Relaxed surfaces of CaSe5Pb4 (R-3m)

Miller indices refer to the conventional cell with roughly a = 4.3 Å, c = 53.0 Å. A slab's termination, or an adsorbate's site, needn't be the most stable one. Unless it was free, the lattice is the bulk crystal's, which may come from another functional.

A (1 0 -1 10) slab (4 Ca, 16 Pb and 20 Se atoms), relaxed in r2SCAN+rVV10:
40
Lattice="4.3088 0 0 0 21.6231 0 0 0 24.3217" pbc="T T F"
Se 0 21.576 7.532
Pb 2.154 2.081 7.566
Se 0 4.356 7.584
Pb 2.154 6.49 7.635
Se 0 8.753 7.637
Pb 2.154 10.888 7.685
Se 0 13.196 7.696
Se 0 17.204 7.727
Pb 2.154 19.356 7.727
Ca 2.154 15.199 7.848
Se 2.154 2.143 10.422
Pb 0 4.347 10.449
Pb 0 0.006 10.463
Se 2.154 6.511 10.49
Pb 0 8.714 10.507
Se 2.154 10.885 10.537
Pb 0 13.091 10.585
Se 2.154 19.354 10.627
Se 2.154 15.27 10.715
Ca 0 17.301 10.654
Se 0 21.536 13.607
Pb 2.154 2.093 13.737
Se 0 17.453 13.695
Ca 2.154 19.506 13.668
Se 0 4.298 13.784
Pb 2.154 6.47 13.815
Se 0 8.672 13.832
Pb 2.154 10.837 13.873
Se 0 13.04 13.899
Pb 2.154 15.178 13.859
Ca 0 21.607 16.474
Se 2.154 1.987 16.625
Pb 0 4.296 16.636
Pb 0 17.451 16.595
Se 2.154 19.602 16.595
Se 2.154 6.431 16.684
Pb 0 8.694 16.687
Se 2.154 10.828 16.738
Pb 0 13.102 16.755
Se 2.154 15.231 16.789

A (10-17) slab (8 Ca, 32 Pb and 40 Se atoms), relaxed in r2SCAN+rVV10 with the first 30 atoms held:
80
Lattice="8.6175 0 0 -2.1544 19.7143 0 0 0 28.4114" pbc="T T F"
Se 2.154 7.385 11.835
Se 6.463 7.385 11.835
Pb 0 9.539 12.161
Pb 4.309 9.539 12.161
Se 2.154 11.694 12.486
Se 6.463 11.694 12.486
Pb 0 13.85 12.812
Pb 4.309 13.85 12.812
Se 2.154 16.043 13.118
Se 6.463 16.043 13.118
Ca 0 18.066 13.509
Ca 4.309 18.066 13.509
Se 0 0.375 13.899
Se 4.309 0.375 13.899
Pb 2.154 2.569 14.206
Pb 6.463 2.569 14.206
Se 0 4.724 14.531
Se 4.309 4.724 14.531
Pb 2.154 6.88 14.856
Pb 6.463 6.88 14.856
Se 0 9.033 15.183
Se 4.309 9.033 15.183
Pb 2.154 11.187 15.509
Pb 6.463 11.187 15.509
Se 0 13.342 15.834
Se 4.309 13.342 15.834
Pb 2.154 15.498 16.16
Pb 6.463 15.498 16.16
Se 0 17.691 16.466
Se 4.309 17.691 16.466
Pb -0.001 19.312 7.631
Se 0.064 1.387 7.84
Se 4.242 1.387 7.839
Pb 2.155 3.461 8.221
Pb 6.466 3.669 8.23
Se -0.044 5.727 8.535
Se 4.352 5.727 8.536
Pb 2.16 7.838 8.989
Pb 6.463 7.79 8.961
Se 0.016 10.01 9.269
Se 4.292 10.015 9.27
Pb 2.148 12.099 9.616
Pb 6.475 12.114 9.625
Se -0.009 14.389 9.897
Se 4.315 14.359 9.892
Ca 2.191 16.32 10.295
Ca 6.426 16.326 10.295
Se 0.001 18.358 10.418
Se 4.306 18.362 10.546
Pb -0.085 0.829 10.705
Pb 4.393 0.829 10.705
Se 6.464 3.052 11.016
Se 2.154 3.054 11.08
Pb 0.032 5.172 11.447
Pb 4.278 5.171 11.448
Ca -0.002 0.045 16.817
Ca 4.312 0.046 16.814
Se 2.154 2.057 17.147
Se 6.464 2.065 17.088
Pb 0.056 4.308 17.588
Pb 4.253 4.307 17.588
Se 2.158 6.472 17.79
Se 6.462 6.379 17.967
Pb 0.048 8.686 18.062
Pb 4.255 8.684 18.06
Se 2.15 10.74 18.42
Se 6.47 10.745 18.403
Pb -0.026 12.959 18.7
Pb 4.325 12.968 18.707
Se 2.167 15.029 19.076
Se 6.452 15.026 19.082
Pb 0.005 17.243 19.34
Pb 4.295 17.203 19.328
Se 2.121 19.338 19.715
Se 6.5 19.338 19.716
Ca 6.467 1.587 19.925
Ca 2.152 1.678 19.985
Se 4.407 3.549 20.489
Se -0.097 3.554 20.489
Pb 6.461 5.398 20.724

A (2 1 -3 10) slab (8 Ca, 32 Pb and 40 Se atoms), relaxed in r2SCAN+rVV10:
80
Lattice="11.3999 0 0 1.6286 18.3016 0 0 0 24.6259" pbc="T T F"
Se 8.1 4.354 7.502
Se 1.66 8.055 7.566
Se 6.591 11.77 7.642
Se 3.148 0.557 7.667
Pb 5.594 2.518 7.685
Pb 10.465 6.243 7.656
Pb 4.034 9.928 7.718
Se 11.517 15.523 7.679
Pb 8.958 13.671 7.779
Ca 2.379 17.28 7.924
Se 4.09 4.589 8.796
Pb 6.541 6.388 8.786
Se 8.99 8.341 8.851
Pb 11.5 10.091 8.857
Se 2.539 12.018 8.899
Pb 5.001 13.771 8.926
Se 10.557 0.998 9.034
Pb 1.691 2.622 8.96
Se 7.497 15.79 8.989
Ca 9.914 17.465 9.081
Pb 8.929 3.302 10.065
Se 11.323 5.194 10.146
Pb 2.412 6.979 10.075
Pb 7.332 10.655 10.137
Se 6.483 1.311 10.154
Se 4.865 8.841 10.199
Se 9.769 12.529 10.242
Pb 12.236 14.402 10.189
Ca 5.687 17.884 10.232
Se 3.255 16.221 10.398
Se 7.24 5.545 11.427
Pb 9.719 7.322 11.528
Se 12.196 9.15 11.463
Se 5.691 12.873 11.542
Se 2.431 1.699 11.619
Pb 4.861 3.678 11.568
Pb 3.249 10.99 11.59
Pb 8.206 14.688 11.637
Ca 11.381 0.006 11.691
Se 10.633 16.538 11.677
Ca 7.347 0.356 12.935
Se 9.724 2.126 12.949
Pb 0.751 3.976 12.989
Pb 5.708 7.674 13.036
Se 6.526 16.965 13.007
Se 3.266 5.791 13.084
Pb 10.638 11.342 13.098
Pb 4.096 14.986 13.058
Se 8.161 9.514 13.163
Se 1.717 13.119 13.199
Se 5.702 2.443 14.228
Ca 3.27 0.78 14.394
Pb 8.121 4.262 14.437
Se 10.588 6.135 14.384
Se 4.092 9.823 14.427
Pb 1.625 8.009 14.489
Se 9.034 13.47 14.48
Se 2.474 17.353 14.472
Pb 6.545 11.685 14.551
Pb 11.428 15.362 14.561
Ca 10.443 1.198 15.545
Se 1.46 2.874 15.637
Se 9.8 17.666 15.592
Pb 3.956 4.893 15.7
Se 6.418 6.646 15.727
Pb 7.266 16.042 15.666
Pb 8.857 8.573 15.769
Se 11.367 10.323 15.775
Pb 2.416 12.276 15.84
Se 4.867 14.075 15.83
Ca 6.578 1.383 16.702
Pb 11.399 4.993 16.847
Se 8.84 3.141 16.947
Pb 4.923 8.735 16.908
Pb 3.363 16.146 16.941
Se 2.366 6.894 16.984
Pb 9.892 12.42 16.97
Se 5.809 18.106 16.959
Se 7.297 10.609 17.06
Se 12.257 14.31 17.124
